Relaxed point defects in CuZn2GaSe4 (I-42m)

Each is one defect in a periodic cell, named by the atoms that it adds and removes. Nearby atoms may have rearranged, and its site needn't be the most stable one. Unless it was free, the lattice is the bulk crystal's, which may come from another functional.

Ga in place of one Se atom (Cu6Ga7Se23Zn12, charge -1), relaxed in r2SCAN:
48
Lattice="2.8197 -8.459 -5.5986 2.8197 8.459 -5.5986 8.459 -2.8197 5.5986" pbc="T T T"
Cu 5.611 -0.022 -11.134
Zn 5.609 -2.778 -8.405
Ga 7.113 1.493 -7.074
Se 7.014 -4.241 -6.992
Se 9.914 -1.547 -6.994
Se 4.214 -1.393 -6.983
Se 4.096 4.283 -6.973
Ga 5.746 0.116 -5.661
Ga 5.6 -5.652 -5.614
Cu 8.415 -2.842 -5.599
Ga 11.293 -0.106 -5.634
Ga 5.533 5.659 -5.607
Se 7.1 -7.081 -4.351
Se 4.168 -4.189 -4.337
Se 9.812 1.302 -4.274
Se 6.958 4.149 -4.278
Se 9.864 -4.235 -4.247
Se 7.001 -1.496 -4.205
Se 12.733 -1.355 -4.166
Se 4.125 1.344 -4.191
Se 4.273 7.107 -4.146
Zn 8.446 -5.694 -2.887
Zn 5.568 -2.875 -2.855
Zn 11.181 2.8 -2.852
Zn 8.458 5.539 -2.861
Zn 11.319 -2.834 -2.832
Zn 8.404 -0.119 -2.822
Zn 2.737 -0.029 -2.789
Zn 5.525 2.741 -2.809
Zn 2.886 -5.512 -2.652
Zn 5.793 -8.355 -2.634
Se 9.821 -7.086 -1.412
Se 7.048 -4.258 -1.448
Se 4.176 -1.465 -1.399
Se 9.881 -1.432 -1.383
Se 1.337 1.381 -1.368
Se 7.051 1.384 -1.434
Se 9.861 4.212 -1.357
Cu 11.228 -5.622 -0.103
Cu 5.642 -0.055 -0.107
Ga 8.46 -2.845 -0.047
Cu 11.264 -0.02 0.022
Ga 8.432 2.785 -0.011
Cu 5.814 -5.494 0.132
Se 9.819 -4.281 1.343
Se 7.017 -1.456 1.321
Se 9.85 1.395 1.377
Zn 8.425 -0.036 2.774

Ga in place of one Se atom (Cu6Ga7Se23Zn12, charge -3), relaxed in r2SCAN:
48
Lattice="2.8197 -8.459 -5.5986 2.8197 8.459 -5.5986 8.459 -2.8197 5.5986" pbc="T T T"
Zn 5.59 -2.762 -8.402
Zn 8.379 0.053 -8.293
Zn 5.689 2.734 -8.287
Se 7.002 -4.241 -6.992
Se 9.852 -1.518 -7.025
Se 4.186 -1.41 -6.977
Ga 7.273 1.628 -7.027
Se 4.15 4.231 -6.995
Ga 5.857 0.2 -5.798
Ga 5.595 -5.643 -5.593
Cu 8.412 -2.835 -5.601
Cu 14.073 -2.839 -5.564
Ga 11.19 -0.084 -5.626
Cu 2.837 2.81 -5.563
Ga 5.563 5.585 -5.596
Cu 8.479 2.864 -5.485
Se 7.078 -7.09 -4.341
Se 4.158 -4.203 -4.31
Se 12.684 -1.379 -4.251
Se 9.844 -4.244 -4.239
Se 7.01 -1.49 -4.191
Se 4.163 1.356 -4.192
Se 9.845 1.391 -4.21
Se 7.024 4.208 -4.187
Se 4.236 7.048 -4.223
Zn 8.386 -5.674 -2.855
Zn 8.441 -0.085 -2.861
Zn 5.616 -2.91 -2.829
Zn 11.334 -2.836 -2.842
Zn 2.791 -0.027 -2.8
Zn 5.556 2.776 -2.829
Zn 11.234 2.793 -2.792
Zn 8.456 5.603 -2.815
Se 9.785 -7.084 -1.41
Se 4.2 -1.485 -1.391
Se 9.932 -1.383 -1.408
Se 1.351 1.387 -1.385
Se 7.052 1.382 -1.429
Se 9.853 4.216 -1.35
Se 7.027 -4.288 -1.34
Cu 11.213 -5.644 -0.1
Ga 8.504 -2.836 -0.093
Cu 5.645 -0.056 -0.088
Ga 8.419 2.79 -0.009
Se 7.043 -1.453 1.324
Se 9.837 -4.271 1.366
Se 9.844 1.393 1.371
Zn 8.406 -0.015 2.783

Ga in place of one Se atom (Cu6Ga7Se23Zn12, charge +2, atomic moments summing to 0.7 μB), relaxed in r2SCAN:
48
Lattice="2.8197 -8.459 -5.5986 2.8197 8.459 -5.5986 8.459 -2.8197 5.5986" pbc="T T T"
Zn 5.599 -2.837 -8.391
Se 7.031 -4.232 -6.99
Se 9.797 -1.462 -6.99
Se 4.198 -1.43 -6.971
Se 4.164 4.172 -6.98
Ga 7.359 1.457 -6.789
Ga 5.62 -5.671 -5.678
Cu 8.413 -2.851 -5.588
Ga 5.579 -0.005 -5.567
Se 7.103 -7.016 -4.294
Se 12.648 -1.467 -4.254
Se 6.976 4.16 -4.277
Se 4.27 -4.23 -4.25
Se 9.852 -4.221 -4.25
Se 7.019 -1.454 -4.232
Se 9.812 1.319 -4.246
Se 4.15 1.396 -4.207
Se 4.196 7.036 -4.242
Zn 5.856 -8.603 -3.056
Zn 2.562 -5.389 -3.109
Zn 8.504 -5.642 -2.819
Zn 11.23 -2.855 -2.774
Zn 5.613 -2.802 -2.777
Zn 8.383 -0.078 -2.773
Zn 2.76 -0.034 -2.805
Zn 5.568 2.763 -2.785
Zn 11.214 2.817 -2.823
Zn 8.441 5.567 -2.839
Se 9.865 -7.066 -1.382
Se 7.081 -4.213 -1.428
Se 4.2 -1.412 -1.377
Se 9.856 -1.418 -1.366
Se 1.36 1.379 -1.394
Se 7.017 1.388 -1.389
Se 9.835 4.205 -1.368
Ga 8.442 -8.494 -0.072
Ga 2.781 -2.832 -0.062
Cu 11.267 -5.668 0.006
Ga 8.463 -2.812 0.016
Cu 5.645 -0.032 -0.03
Cu 11.228 -0.026 0.029
Ga 8.425 2.789 0.005
Cu 11.26 5.615 -0.024
Cu 5.853 -5.459 0.147
Se 9.84 -4.276 1.365
Se 7.008 -1.438 1.374
Se 9.851 1.396 1.369
Zn 8.439 -0.022 2.772

Ga in place of one Se atom (Cu6Ga7Se23Zn12, charge -2, atomic moments summing to 0.6 μB), relaxed in r2SCAN:
48
Lattice="2.8197 -8.459 -5.5986 2.8197 8.459 -5.5986 8.459 -2.8197 5.5986" pbc="T T T"
Cu 5.613 -0.023 -11.141
Zn 5.598 -2.772 -8.405
Zn 5.689 2.846 -8.257
Zn 8.519 0.074 -8.243
Se 7.006 -4.247 -6.997
Se 9.891 -1.543 -6.999
Se 4.187 -1.412 -6.983
Ga 7.192 1.56 -7.043
Se 4.119 4.266 -6.977
Ga 5.787 0.145 -5.747
Ga 5.596 -5.648 -5.598
Cu 8.407 -2.847 -5.599
Ga 11.239 -0.089 -5.625
Cu 2.816 2.802 -5.574
Ga 5.553 5.624 -5.595
Se 7.086 -7.085 -4.338
Se 4.166 -4.196 -4.313
Se 9.856 -4.241 -4.246
Se 7.005 -1.488 -4.207
Se 12.705 -1.362 -4.208
Se 4.145 1.348 -4.201
Se 9.835 1.356 -4.24
Se 6.999 4.175 -4.243
Se 4.263 7.08 -4.176
Zn 8.422 -5.682 -2.871
Zn 8.424 -0.098 -2.852
Zn 5.601 -2.882 -2.844
Zn 11.323 -2.834 -2.839
Zn 2.772 -0.022 -2.791
Zn 5.542 2.759 -2.833
Zn 11.211 2.807 -2.825
Zn 8.452 5.562 -2.844
Se 9.8 -7.085 -1.405
Se 7.055 -4.258 -1.401
Se 4.189 -1.474 -1.392
Se 9.894 -1.414 -1.392
Se 1.345 1.383 -1.372
Se 7.051 1.381 -1.439
Se 9.856 4.216 -1.352
Cu 11.22 -5.639 -0.09
Ga 8.475 -2.834 -0.055
Cu 5.641 -0.048 -0.096
Ga 8.424 2.783 -0.014
Cu 5.726 -5.572 0.065
Se 7.027 -1.446 1.329
Se 9.834 -4.266 1.354
Se 9.844 1.391 1.374
Zn 8.416 -0.022 2.787

Ga in place of one Cu atom (Cu5Ga7Se24Zn12, charge +2), loosely relaxed in r2SCAN:
48
Lattice="2.8197 -8.459 -5.5986 2.8197 8.459 -5.5986 8.459 -2.8197 5.5986" pbc="T T T"
Zn 5.569 -2.858 -8.346
Se 7.042 -4.238 -6.974
Se 4.221 -1.414 -6.958
Se 9.831 -1.421 -6.993
Se 4.22 4.198 -6.977
Se 7.047 1.411 -6.933
Cu 8.432 -2.816 -5.61
Ga 5.63 -0.009 -5.566
Cu 2.822 2.8 -5.6
Ga 5.67 -5.596 -5.526
Se 7.073 -7.055 -4.231
Se 4.214 -4.209 -4.219
Se 9.843 -4.218 -4.235
Se 7.054 -1.422 -4.223
Se 12.69 -1.421 -4.223
Se 4.218 1.421 -4.213
Se 9.873 1.41 -4.223
Se 7.047 4.229 -4.214
Se 4.219 7.041 -4.219
Zn 2.86 -0.066 -2.85
Zn 5.652 -8.379 -2.77
Zn 2.889 -5.624 -2.761
Zn 8.448 -5.626 -2.786
Zn 11.235 -2.886 -2.755
Zn 5.655 -2.821 -2.794
Zn 8.468 -0.027 -2.814
Zn 5.639 2.806 -2.789
Se 9.88 -7.037 -1.371
Se 7.036 -4.239 -1.371
Se 4.252 -1.396 -1.368
Se 9.887 -1.405 -1.378
Se 1.416 1.405 -1.388
Se 7.073 1.408 -1.394
Se 9.861 4.217 -1.381
Ga 8.412 -8.423 -0.071
Ga 2.867 -2.863 -0.071
Cu 5.641 -5.631 0.006
Cu 11.278 -5.636 -0.003
Ga 8.466 -2.826 -0.029
Cu 5.657 0.023 -0.023
Ga 8.412 2.768 0.072
Se 7.049 -1.403 1.338
Se 9.876 -4.234 1.354
Se 9.882 1.377 1.38
Zn 5.612 -2.75 2.743
Zn 8.529 -5.673 2.754
Zn 8.392 0.015 2.766
Ga 8.457 -2.825 5.583

Ga in place of one Zn atom (Cu6Ga7Se24Zn11, charge +1), loosely relaxed in r2SCAN:
48
Lattice="2.8197 -8.459 -5.5986 2.8197 8.459 -5.5986 8.459 -2.8197 5.5986" pbc="T T T"
Zn 5.643 -2.844 -8.404
Se 7.053 -4.229 -6.956
Se 4.227 -1.434 -6.975
Se 9.865 -1.416 -6.969
Se 7.042 1.419 -6.983
Se 4.236 4.21 -6.993
Ga 5.655 -5.679 -5.623
Cu 8.46 -2.819 -5.6
Ga 5.6 -0.02 -5.578
Cu 2.823 2.809 -5.607
Se 7.067 -7.048 -4.226
Se 4.212 -4.241 -4.218
Se 9.877 -4.214 -4.23
Se 7.051 -1.413 -4.234
Se 12.706 -1.405 -4.217
Se 4.218 1.415 -4.22
Se 9.844 1.41 -4.235
Se 7.061 4.215 -4.212
Se 4.227 7.038 -4.228
Zn 5.669 -8.477 -2.835
Ga 2.822 -5.645 -2.806
Zn 8.473 -5.626 -2.806
Zn 5.65 -2.798 -2.774
Zn 11.264 -2.839 -2.763
Zn 2.806 0.001 -2.798
Zn 8.444 -0.001 -2.792
Zn 5.639 2.81 -2.785
Se 9.884 -7.044 -1.377
Se 7.047 -4.233 -1.384
Se 4.232 -1.398 -1.369
Se 9.87 -1.406 -1.372
Se 1.391 1.401 -1.377
Se 7.046 1.407 -1.369
Se 9.882 4.234 -1.362
Ga 8.443 -8.425 -0.025
Cu 5.635 -5.625 -0.01
Cu 11.266 -5.637 0.001
Ga 2.86 -2.813 0.021
Ga 8.453 -2.815 0.001
Cu 0.01 -0.002 0.004
Cu 5.643 0.003 -0.002
Ga 8.462 2.819 0.001
Se 9.872 -4.233 1.372
Se 7.045 -1.403 1.369
Se 9.885 1.4 1.358
Zn 8.429 -5.623 2.766
Zn 5.655 -2.816 2.797
Zn 8.466 0 2.784

Ga in place of one Zn atom (Cu6Ga7Se24Zn11, charge -1), relaxed in r2SCAN:
48
Lattice="2.8197 -8.459 -5.5986 2.8197 8.459 -5.5986 8.459 -2.8197 5.5986" pbc="T T T"
Zn 5.635 -2.825 -8.37
Zn 8.453 -0.011 -8.356
Se 7.171 -4.26 -7.093
Se 4.192 -1.361 -7.051
Se 9.868 -1.426 -6.969
Se 7.054 1.245 -6.862
Se 3.968 4.307 -6.783
Ga 5.719 -5.632 -5.725
Cu 8.462 -2.845 -5.613
Cu 14.063 -2.761 -5.554
Ga 11.27 -0.022 -5.561
Cu 8.435 2.728 -5.61
Ga 5.542 5.641 -5.578
Ga 5.68 -0.158 -5.542
Se 4.5 -3.914 -4.7
Se 7.022 -7.067 -4.253
Se 7.064 4.232 -4.288
Se 9.87 -4.222 -4.212
Se 12.765 -1.271 -4.171
Se 4.261 1.327 -4.212
Se 9.861 1.415 -4.187
Se 4.198 7.089 -4.19
Se 7.148 -1.472 -4.129
Zn 11.328 -2.721 -2.871
Zn 5.721 2.771 -2.883
Zn 8.439 -5.654 -2.843
Zn 5.654 -2.893 -2.823
Zn 2.817 -0.043 -2.81
Zn 8.427 5.628 -2.805
Ga 3.159 -5.209 -2.664
Zn 8.498 -0.004 -2.75
Zn 11.208 2.849 -2.739
Se 9.81 -7.076 -1.4
Se 7.021 -4.306 -1.373
Se 4.202 -1.486 -1.392
Se 1.413 1.383 -1.399
Se 7.048 1.383 -1.357
Se 9.866 -1.456 -1.335
Se 9.822 4.276 -1.321
Cu 11.141 -5.545 -0.15
Ga 8.425 -2.869 -0.007
Cu 5.592 -0.043 -0.026
Ga 8.446 2.803 0.034
Cu 11.221 -0.109 0.106
Se 9.836 -4.269 1.386
Se 7.025 -1.428 1.358
Se 9.838 1.389 1.43
Zn 8.429 -0.025 2.815

Zn in place of one Cu atom (Cu15Ga16Se64Zn33, charge +1), relaxed in r2SCAN:
128
Lattice="0 -11.2786 -11.1972 -11.2786 0 -11.1972 11.2786 0 -11.1972" pbc="T T T"
Se 1.413 -9.864 -29.355
Ga 0 -11.277 -27.967
Cu -2.821 -8.458 -27.985
Se -1.418 -9.86 -26.618
Se 4.222 -9.867 -26.622
Se 1.411 -7.056 -26.622
Zn 2.816 -11.277 -25.19
Zn -5.632 -8.464 -25.192
Zn 0.001 -8.461 -25.188
Zn -2.817 -5.648 -25.192
Se -4.231 -9.872 -23.768
Se 1.404 -9.874 -23.768
Se 7.034 -9.877 -23.774
Se -1.405 -7.046 -23.77
Se 4.235 -7.043 -23.766
Se 1.404 -4.245 -23.771
Cu -0.001 -11.277 -22.39
Cu 5.624 -11.276 -22.392
Ga -2.816 -8.46 -22.393
Ga 2.816 -8.461 -22.4
Ga -8.434 -8.433 -22.36
Cu -0.001 -5.651 -22.389
Cu 5.638 -5.639 -22.384
Ga -2.845 -2.843 -22.36
Se -7.033 -9.876 -21.026
Se -1.404 -9.874 -21.027
Se 4.23 -9.873 -21.027
Se 9.844 -9.852 -20.994
Se 7.05 -7.051 -21.022
Se -4.234 -7.042 -21.031
Se 1.406 -7.047 -21.026
Se -1.401 -4.243 -21.026
Se 4.227 -4.228 -21.023
Se 1.429 -1.43 -20.993
Zn -2.816 -11.276 -19.601
Zn -8.43 -11.24 -19.56
Zn -0.002 -8.461 -19.601
Zn 5.628 -8.464 -19.597
Zn -11.246 -8.435 -19.564
Zn -5.629 -8.45 -19.59
Zn -8.452 -5.631 -19.589
Zn -2.826 -5.648 -19.59
Zn 2.814 -5.647 -19.597
Zn -0.038 -2.846 -19.558
Zn -2.854 -0.038 -19.556
Se -4.223 -9.866 -18.175
Se 1.417 -9.862 -18.177
Se 7.05 -9.86 -18.169
Se -7.054 -7.054 -18.17
Se -1.411 -7.054 -18.174
Se 4.225 -7.052 -18.172
Se 9.861 -7.054 -18.171
Se -4.224 -4.222 -18.173
Se 1.417 -4.225 -18.171
Se 7.053 -4.225 -18.175
Se -1.415 -1.412 -18.154
Se 4.226 -1.417 -18.17
Ga -5.64 -11.27 -16.798
Cu -8.455 -8.453 -16.784
Cu -2.827 -8.451 -16.802
Cu 2.817 -8.458 -16.796
Ga -11.272 -5.64 -16.798
Ga -5.638 -5.637 -16.798
Ga -0.007 -5.638 -16.797
Ga 5.639 -5.637 -16.797
Cu -8.454 -2.826 -16.802
Cu -2.827 -2.824 -16.782
Cu 2.819 -2.818 -16.789
Ga -5.641 -0.007 -16.796
Se -1.416 -9.864 -15.445
Se 4.224 -9.861 -15.428
Se -4.226 -7.054 -15.428
Se 1.416 -7.054 -15.429
Se 7.051 -7.053 -15.426
Se -7.054 -4.224 -15.427
Se -1.412 -4.222 -15.424
Se 4.224 -4.225 -15.425
Se 9.86 -4.227 -15.43
Se -4.224 -1.411 -15.424
Se 1.417 -1.417 -15.423
Se 7.052 -1.419 -15.431
Zn -2.849 -11.245 -14.039
Zn -5.65 -8.451 -14.006
Zn -0.037 -8.434 -14.034
Zn -8.452 -5.649 -14.006
Zn -2.828 -5.63 -14.005
Zn 2.813 -5.631 -13.996
Zn -11.243 -2.852 -14.036
Zn -5.629 -2.828 -14.003
Zn -0.001 -2.816 -13.992
Zn 5.63 -2.815 -13.995
Zn -8.435 -0.037 -14.037
Zn -2.818 -0.001 -13.993
Se 1.426 -9.852 -12.605
Se -1.404 -7.035 -12.575
Se 4.229 -7.049 -12.576
Se -4.233 -4.234 -12.566
Se 1.405 -4.231 -12.571
Se 7.05 -4.228 -12.575
Se -7.035 -1.402 -12.576
Se -1.403 -1.402 -12.573
Se 4.231 -1.405 -12.573
Se 9.851 -1.429 -12.608
Ga -2.847 -8.434 -11.238
Cu -0.003 -5.625 -11.194
Cu 5.638 -5.638 -11.198
Ga -8.435 -2.843 -11.236
Ga -2.815 -2.814 -11.202
Ga 2.816 -2.815 -11.196
Cu -5.627 0.001 -11.194
Zn 11.276 -0.002 -11.195
Se 1.4 -7.034 -9.828
Se -1.407 -4.231 -9.83
Se 4.232 -4.235 -9.834
Se -4.231 -1.405 -9.829
Se 1.403 -1.403 -9.829
Se 7.031 -1.401 -9.829
Zn -2.814 -5.631 -8.4
Zn -5.631 -2.815 -8.401
Zn 0.001 -2.817 -8.404
Zn 5.627 -2.828 -8.393
Zn 2.817 -0.001 -8.403
Se 1.411 -4.223 -6.978
Se -1.417 -1.417 -6.979
Se 4.223 -1.411 -6.976
Cu -2.82 -2.819 -5.6
Ga 0 0 -5.626
Se 1.413 -1.417 -4.248

One Cu vacancy (Cu15Ga16Se64Zn32, charge -1), relaxed in r2SCAN:
127
Lattice="0 -11.2786 -11.1972 -11.2786 0 -11.1972 11.2786 0 -11.1972" pbc="T T T"
Se 1.417 -9.866 -29.386
Cu 2.815 -8.466 -27.999
Se -1.409 -9.87 -26.63
Se 4.228 -9.864 -26.624
Se 1.417 -7.055 -26.625
Zn 0 -8.461 -25.198
Zn 5.652 -8.472 -25.182
Zn 2.81 -5.632 -25.184
Se -4.233 -9.877 -23.769
Se 1.409 -9.874 -23.768
Se 7.06 -9.873 -23.764
Se -1.403 -7.046 -23.77
Se 4.233 -7.049 -23.773
Se 1.409 -4.224 -23.765
Ga -2.821 -8.458 -22.397
Ga 2.824 -8.458 -22.389
Ga 8.49 -8.486 -22.352
Cu -5.638 -5.64 -22.38
Cu 0.001 -5.629 -22.389
Ga 2.795 -2.794 -22.353
Se 9.922 -9.922 -21.094
Se 1.362 -1.361 -21.091
Se -7.056 -9.871 -21.026
Se -1.406 -9.874 -21.022
Se 4.237 -9.877 -21.022
Se -4.23 -7.048 -21.016
Se 1.405 -7.045 -21.021
Se 7.044 -7.044 -21.026
Se -1.407 -4.225 -21.024
Se 4.238 -4.24 -21.027
Zn 8.501 -11.235 -19.639
Zn -5.649 -8.472 -19.602
Zn 0.002 -8.46 -19.589
Zn 5.648 -8.457 -19.593
Zn 11.238 -8.499 -19.641
Zn -2.807 -5.631 -19.6
Zn 2.825 -5.635 -19.592
Zn 8.457 -5.648 -19.593
Zn 0.046 -2.784 -19.64
Zn 5.633 -2.825 -19.594
Zn 2.785 -0.046 -19.639
Se -4.224 -9.864 -18.167
Se 1.411 -9.87 -18.162
Se 7.058 -9.871 -18.177
Se -7.051 -7.054 -18.172
Se -1.414 -7.055 -18.165
Se 4.226 -7.056 -18.166
Se 9.872 -7.059 -18.177
Se -4.226 -4.228 -18.172
Se 1.411 -4.225 -18.176
Se 7.056 -4.226 -18.167
Se -1.412 -1.416 -18.187
Se 4.225 -1.411 -18.176
Ga 5.642 -11.272 -16.796
Cu -2.813 -8.467 -16.777
Cu 2.819 -8.461 -16.782
Cu 8.461 -8.462 -16.799
Ga -5.639 -5.64 -16.794
Ga 0.009 -5.64 -16.795
Ga 5.642 -5.641 -16.794
Ga 11.273 -5.642 -16.795
Cu -8.467 -2.814 -16.777
Cu -2.813 -2.815 -16.802
Cu 2.82 -2.82 -16.798
Cu 8.46 -2.82 -16.782
Ga 0.003 -0.001 -16.826
Ga 5.641 -0.008 -16.795
Se -1.413 -9.866 -15.402
Se 4.225 -9.871 -15.419
Se -4.225 -7.055 -15.422
Se 1.411 -7.056 -15.419
Se 7.057 -7.058 -15.428
Se -7.053 -4.227 -15.422
Se -1.415 -4.227 -15.427
Se 4.226 -4.225 -15.427
Se 9.87 -4.226 -15.42
Se -4.225 -1.419 -15.428
Se 1.413 -1.413 -15.433
Se 7.056 -1.411 -15.419
Zn 2.781 -11.234 -13.951
Zn 5.634 -8.458 -13.996
Zn -2.81 -5.65 -13.987
Zn 2.823 -5.646 -13.997
Zn 8.456 -5.635 -13.997
Zn -5.649 -2.81 -13.987
Zn 0.003 -2.821 -14.001
Zn 5.648 -2.825 -13.995
Zn -2.82 0 -14.003
Zn 2.821 -0.003 -14.002
Zn 0.046 -8.496 -13.95
Zn 11.233 -2.786 -13.949
Zn 8.497 -0.047 -13.948
Se -1.406 -7.056 -12.571
Se 4.244 -7.037 -12.57
Se -4.231 -4.233 -12.576
Se 1.406 -4.235 -12.572
Se 7.039 -4.243 -12.568
Se -7.057 -1.408 -12.57
Se -1.406 -1.408 -12.573
Se 4.237 -1.405 -12.571
Se 1.372 -9.908 -12.501
Se 9.911 -1.372 -12.501
Ga 2.801 -8.479 -11.238
Cu 0.001 -5.653 -11.192
Cu -5.638 -5.641 -11.198
Ga -2.822 -2.823 -11.193
Ga 2.823 -2.822 -11.199
Ga 8.482 -2.8 -11.236
Cu -5.654 -0.001 -11.193
Cu 0 -0.001 -11.192
Cu 5.655 -0.001 -11.191
Se 1.411 -7.056 -9.828
Se -1.403 -4.237 -9.826
Se 4.233 -4.233 -9.82
Se -4.236 -1.405 -9.826
Se 1.408 -1.408 -9.824
Se 7.058 -1.41 -9.826
Zn 2.81 -5.649 -8.403
Zn -0.002 -2.822 -8.392
Zn 5.65 -2.81 -8.403
Zn -2.82 -0.004 -8.391
Zn 2.822 0 -8.39
Se 1.416 -4.226 -6.969
Se -1.41 -1.412 -6.964
Se 4.226 -1.417 -6.968
Ga 0 0 -5.567
Se 1.412 -1.415 -4.206
